Relaxed structures: Cmcm SrSn(010) on Pm-3m HoMg(100)

6 cells of SrSn(010) on 10 of HoMg(100), with [102] along [01-1]; the film is strained by +3.5% and +0.0% in the plane and −0.6% along its normal. The learned potential PET-MAD placed the film on the substrate, for up to three pairs of terminations. DFT then relaxed up to 6 Å on each side of the interface, with the rest of the substrate held and the rest of the film rigid, and the same atoms of each slab alone.

The interface (40 Ho, 40 Mg, 24 Sn and 24 Sr atoms), relaxed in r2SCAN+rVV10:
128
Lattice="-7.5273 7.5273 0 -11.291 -7.5273 0 0 0 38.4" pbc="T T F"
Mg -9.409 -5.646 6.583
Mg -13.173 -1.882 6.583
Mg -9.409 -1.882 6.583
Mg -5.646 -1.882 6.583
Mg -13.173 1.882 6.583
Mg -9.409 1.882 6.583
Mg -5.646 1.882 6.583
Mg -1.882 1.882 6.583
Mg -9.409 5.645 6.583
Mg -5.646 5.645 6.583
Ho -11.293 -3.764 8.557
Ho -7.529 -3.764 8.557
Ho -15.057 0 8.557
Ho -11.293 0 8.557
Ho -7.529 0 8.557
Ho -3.766 0 8.557
Ho -0.002 0 8.557
Ho -11.293 3.763 8.557
Ho -7.529 3.763 8.557
Ho -3.766 3.763 8.557
Mg -9.408 -5.646 10.484
Mg -13.171 -1.882 10.484
Mg -9.408 -1.882 10.484
Mg -5.644 -1.882 10.484
Mg -13.171 1.881 10.484
Mg -9.408 1.881 10.484
Mg -5.644 1.881 10.484
Mg -1.881 1.881 10.484
Mg -9.408 5.645 10.484
Mg -5.644 5.645 10.484
Ho -11.291 -3.764 12.377
Ho -7.527 -3.764 12.377
Ho -15.055 0 12.377
Ho -11.291 0 12.377
Ho -7.527 0 12.377
Ho -3.764 0 12.377
Ho 0 0 12.377
Ho -11.291 3.764 12.377
Ho -7.527 3.764 12.377
Ho -3.764 3.764 12.377
Mg -9.409 -5.646 14.258
Mg -13.173 -1.882 14.258
Mg -9.409 -1.882 14.258
Mg -5.645 -1.882 14.258
Mg -13.173 1.882 14.258
Mg -9.409 1.882 14.258
Mg -5.645 1.882 14.258
Mg -1.882 1.882 14.258
Mg -9.409 5.646 14.258
Mg -5.645 5.646 14.258
Ho -11.261 -3.759 16.116
Ho -15.086 -0.004 16.118
Ho -11.288 0.073 16.129
Ho -3.769 3.69 16.131
Ho -7.548 -3.683 16.168
Ho -7.503 0.039 16.156
Ho -3.731 -0.044 16.23
Ho -7.551 3.727 16.156
Ho -11.323 3.81 16.23
Ho -7.506 7.447 16.171
Mg -13.175 -1.883 17.738
Mg -13 -5.772 18.046
Mg -9.409 -5.643 18.024
Mg -9.35 -1.749 17.977
Mg -13.345 2.013 18.047
Mg -5.703 5.511 17.986
Mg -5.619 1.811 18.069
Mg -9.438 1.955 18.066
Mg -5.683 -1.806 18.259
Mg -9.372 5.571 18.261
Ho -14.816 -3.788 19.609
Ho -11.258 -3.544 19.623
Ho -15.086 -0.212 19.624
Ho -11.525 0.021 19.598
Ho -7.687 0.136 20.01
Ho -7.376 3.626 20.013
Ho -7.748 -3.65 20.078
Ho -18.598 -0.104 20.08
Ho -3.598 0.116 20.102
Ho -11.458 3.65 20.106
Sn -13.172 -1.876 21.444
Sr -14.692 1.187 22.749
Sr -11.655 -4.923 22.75
Sr -5.848 -1.356 22.78
Sr -10.344 -0.218 22.791
Sr -4.722 4.024 22.791
Sr -9.208 5.149 22.781
Sn -7.53 1.896 22.932
Sn -8.67 -3.197 23.198
Sn -17.681 -0.53 23.208
Sn -3.191 0.787 23.23
Sn -11.87 3.012 23.239
Sn -5.413 1.333 25.123
Sn -9.643 2.466 25.126
Sn -6.505 -3.818 25.18
Sn -10.875 -2.566 25.211
Sn -15.475 -1.16 25.215
Sn -1.033 0.093 25.18
Sr -9.412 -5.627 25.884
Sr -13.825 -4.266 25.857
Sr -3.766 -1.864 25.908
Sr -8.133 -0.655 25.855
Sr -12.525 0.541 25.861
Sr -6.925 4.456 25.857
Sr -6.588 -3.746 28.601
Sr -10.979 -2.492 28.601
Sr -15.37 -1.237 28.601
Sr -0.942 0.017 28.601
Sr -5.333 1.272 28.601
Sr -9.724 2.526 28.601
Sn -9.411 -5.628 29.298
Sn -13.802 -4.374 29.298
Sn -3.766 -1.865 29.298
Sn -8.157 -0.61 29.298
Sn -12.548 0.644 29.298
Sn -6.902 4.408 29.298
Sn -11.606 -4.998 31.246
Sn -5.961 -1.234 31.246
Sn -10.352 0.02 31.246
Sn -14.743 1.275 31.246
Sn -4.706 3.784 31.246
Sn -9.097 5.039 31.246
Sr -8.78 -3.115 31.733
Sr -13.171 -1.861 31.733
Sr -17.562 -0.606 31.733
Sr -3.135 0.649 31.733
Sr -7.526 1.903 31.733
Sr -11.917 3.158 31.733

The strained slab of Cmcm SrSn(010) alone (24 Sn and 24 Sr atoms), relaxed in r2SCAN+rVV10:
48
Lattice="-7.5273 7.5273 0 -11.291 -7.5273 0 0 0 22.4" pbc="T T F"
Sr -11.607 -4.993 6.686
Sr -5.962 -1.23 6.686
Sr -10.353 0.025 6.686
Sr -14.744 1.279 6.686
Sr -4.707 3.789 6.686
Sr -9.098 5.043 6.686
Sn -8.785 -3.111 7.201
Sn -13.175 -1.857 7.201
Sn -17.566 -0.602 7.201
Sn -3.139 0.652 7.201
Sn -7.53 1.907 7.201
Sn -11.921 3.161 7.201
Sn -6.59 -3.741 9.126
Sn -10.981 -2.486 9.126
Sn -15.372 -1.232 9.126
Sn -0.944 0.023 9.126
Sn -5.335 1.277 9.126
Sn -9.726 2.532 9.126
Sr -9.412 -5.622 9.824
Sr -13.803 -4.368 9.824
Sr -3.767 -1.859 9.824
Sr -8.158 -0.604 9.824
Sr -12.549 0.65 9.824
Sr -6.903 4.414 9.824
Sr -6.588 -3.742 12.557
Sr -10.979 -2.488 12.557
Sr -15.37 -1.233 12.557
Sr -0.943 0.021 12.557
Sr -5.333 1.276 12.557
Sr -9.724 2.53 12.557
Sn -9.411 -5.624 13.255
Sn -13.802 -4.37 13.255
Sn -3.766 -1.861 13.255
Sn -8.157 -0.606 13.255
Sn -12.548 0.648 13.255
Sn -6.902 4.412 13.255
Sn -11.607 -4.994 15.203
Sn -5.961 -1.23 15.203
Sn -10.352 0.024 15.203
Sn -14.743 1.279 15.203
Sn -4.706 3.788 15.203
Sn -9.097 5.043 15.203
Sr -8.78 -3.111 15.689
Sr -13.171 -1.856 15.689
Sr -17.562 -0.602 15.689
Sr -3.135 0.653 15.689
Sr -7.526 1.907 15.689
Sr -11.917 3.162 15.689

The interface (40 Ho, 40 Mg, 24 Sn and 24 Sr atoms), relaxed in r2SCAN+rVV10:
128
Lattice="-7.5273 7.5273 0 -11.291 -7.5273 0 0 0 38.4" pbc="T T F"
Ho -11.294 -3.761 6.703
Ho -7.53 -3.761 6.703
Ho -15.058 0.002 6.703
Ho -11.294 0.002 6.703
Ho -7.53 0.002 6.703
Ho -3.767 0.002 6.703
Ho -0.003 0.002 6.703
Ho -11.294 3.766 6.703
Ho -7.53 3.766 6.703
Ho -3.767 3.766 6.703
Mg -13.173 -5.642 8.558
Mg -9.41 -5.642 8.558
Mg -16.937 -1.879 8.558
Mg -13.173 -1.879 8.558
Mg -9.41 -1.879 8.558
Mg -5.646 -1.879 8.558
Mg -13.173 1.885 8.558
Mg -9.41 1.885 8.558
Mg -5.646 1.885 8.558
Mg -9.41 5.649 8.558
Ho -11.296 -3.762 10.475
Ho -7.533 -3.762 10.475
Ho -15.06 0.002 10.475
Ho -11.296 0.002 10.475
Ho -7.533 0.002 10.475
Ho -3.769 0.002 10.475
Ho -0.005 0.002 10.475
Ho -11.296 3.766 10.475
Ho -7.533 3.766 10.475
Ho -3.769 3.766 10.475
Mg -9.409 -5.646 12.394
Mg -13.173 -1.882 12.394
Mg -9.409 -1.882 12.394
Mg -5.645 -1.882 12.394
Mg -13.173 1.882 12.394
Mg -9.409 1.882 12.394
Mg -5.645 1.882 12.394
Mg -1.882 1.882 12.394
Mg -9.409 5.646 12.394
Mg -5.645 5.646 12.394
Ho -11.291 -3.764 14.276
Ho -7.527 -3.764 14.276
Ho -15.055 0 14.276
Ho -11.291 0 14.276
Ho -7.527 0 14.276
Ho -3.764 0 14.276
Ho 0 0 14.276
Ho -11.291 3.764 14.276
Ho -7.527 3.764 14.276
Ho -3.764 3.764 14.276
Mg -9.349 -5.728 16.13
Mg -13.21 -1.879 16.129
Mg -9.474 -1.805 16.135
Mg -13.123 1.869 16.128
Mg -5.602 -1.773 16.167
Mg -1.935 1.782 16.17
Mg -5.64 1.899 16.203
Mg -9.493 1.963 16.18
Mg -9.413 5.641 16.201
Mg -5.563 5.565 16.184
Ho -11.335 -3.847 17.725
Ho -7.481 -3.7 17.692
Ho -18.628 -0.114 18.007
Ho -7.727 0.125 18.009
Ho -14.917 -0.047 18.136
Ho -11.414 0.038 18.147
Ho -3.779 0.009 18.152
Ho -3.735 3.674 18.236
Ho -11.315 3.87 18.199
Ho -7.527 3.769 18.3
Mg -9.312 -5.422 19.568
Mg -9.462 -2.139 19.566
Mg -6.076 -1.804 19.814
Mg -12.769 -5.748 19.859
Mg -12.678 -2.476 20.225
Mg -13.599 2.47 20.162
Mg -5.894 1.48 20.32
Mg -9.632 1.836 20.343
Mg -9.201 6.02 20.286
Mg -16.752 -1.752 20.351
Sr -10.112 -6.285 22.616
Sr -4.295 -2.598 22.557
Sr -8.77 -1.126 22.602
Sr -13.218 0.037 22.575
Sr -3.304 2.713 22.555
Sr -7.552 3.8 22.601
Sn -7.19 -4.359 23.178
Sn -11.696 -3.063 23.21
Sn -1.625 -0.537 23.23
Sn -5.966 0.644 23.27
Sn -10.333 1.888 23.348
Sn -16.087 -1.788 23.359
Sn -9.439 -3.71 25.103
Sn -13.835 -2.431 25.197
Sn -3.787 0.048 25.163
Sn -8.124 1.287 25.224
Sn -12.587 2.535 25.186
Sn -7.009 6.348 25.217
Sr -12.289 -5.568 25.772
Sr -6.595 -1.855 25.769
Sr -10.99 -0.582 25.804
Sr -15.427 0.69 25.804
Sr -5.363 3.206 25.836
Sr -9.762 4.422 25.831
Sr -9.444 -3.713 28.569
Sr -13.835 -2.458 28.569
Sr -3.798 0.051 28.569
Sr -8.189 1.305 28.569
Sr -12.58 2.56 28.569
Sr -6.935 6.324 28.569
Sn -12.267 -5.595 29.267
Sn -6.622 -1.831 29.267
Sn -11.012 -0.576 29.267
Sn -15.403 0.678 29.267
Sn -5.367 3.187 29.267
Sn -9.758 4.442 29.267
Sn -10.071 -6.219 31.214
Sn -4.426 -2.455 31.214
Sn -8.817 -1.201 31.214
Sn -13.208 0.054 31.214
Sn -3.171 2.563 31.214
Sn -7.562 3.818 31.214
Sr -7.245 -4.336 31.701
Sr -11.636 -3.082 31.701
Sr -16.027 -1.827 31.701
Sr -1.6 -0.572 31.701
Sr -5.991 0.682 31.701
Sr -10.382 1.937 31.701
